Relaxed point defects in MgB2 (P6/mmm)

Each is one defect in a periodic cell, named by the atoms that it adds and removes. Nearby atoms may have rearranged, and its site needn't be the most stable one. Unless it was free, the lattice is the bulk crystal's, which may come from another functional.

Be in place of one Mg atom (B48BeMg23), relaxed in r2SCAN:
72
Lattice="6.1355 0 -7.0274 -3.0677 5.3135 -7.0274 3.0677 5.3135 7.0274" pbc="T T T"
Be 3.071 5.315 -13.125
Mg 3.071 5.315 -10.451
B 3.072 3.54 -8.784
B 1.533 4.429 -8.784
B 4.609 4.427 -8.784
B 1.532 6.202 -8.784
B 4.608 6.204 -8.784
B 3.073 7.091 -8.784
Mg 4.623 2.628 -7.052
Mg -0.032 5.315 -7.052
Mg 4.623 8.003 -7.052
Mg 3.071 5.315 -7.028
B 4.606 0.888 -5.272
B 3.073 1.772 -5.294
B 6.138 1.772 -5.272
B 0.002 3.546 -5.294
B 3.074 3.54 -5.284
B 6.139 3.542 -5.294
B -1.531 4.43 -5.272
B 1.532 4.43 -5.284
B 4.607 4.425 -5.284
B -1.53 6.2 -5.272
B 1.533 6.201 -5.284
B 4.608 6.206 -5.284
B 0.001 7.085 -5.294
B 3.074 7.091 -5.284
B 6.138 7.089 -5.294
B 3.074 8.859 -5.294
B 6.139 8.858 -5.272
B 4.606 9.743 -5.272
Mg 1.538 2.659 -3.534
Mg 4.602 2.663 -3.516
Mg 0.009 5.315 -3.516
Mg 3.071 5.315 -3.531
Mg 6.138 5.315 -3.534
Mg 1.538 7.972 -3.534
Mg 4.602 7.967 -3.516
B 1.525 0.882 -1.785
B 0.005 1.761 -1.786
B 3.064 1.771 -1.767
B 0.004 3.536 -1.767
B 3.069 3.545 -1.767
B 6.145 3.549 -1.767
B 1.54 4.429 -1.767
B 4.605 4.433 -1.767
B 7.684 4.437 -1.785
B 1.539 6.202 -1.767
B 4.604 6.198 -1.767
B 7.683 6.194 -1.785
B 0.005 7.095 -1.767
B 3.07 7.085 -1.767
B 6.146 7.082 -1.767
B 0.004 8.87 -1.785
B 3.063 8.86 -1.767
B 1.527 9.749 -1.785
Mg 1.52 2.629 -0.026
Mg 4.605 2.66 -0.011
Mg 0.005 5.315 -0.011
Mg 3.071 5.315 -0.008
Mg 6.174 5.315 -0.026
Mg 1.52 8.002 -0.026
Mg 4.604 7.971 -0.011
B 3.069 3.542 1.739
B 1.536 4.426 1.739
B 4.608 4.43 1.739
B 1.537 6.205 1.739
B 4.609 6.2 1.739
B 3.069 7.089 1.739
Mg 1.54 2.663 3.507
Mg 3.071 5.315 3.509
Mg 6.134 5.315 3.507
Mg 1.54 7.968 3.507
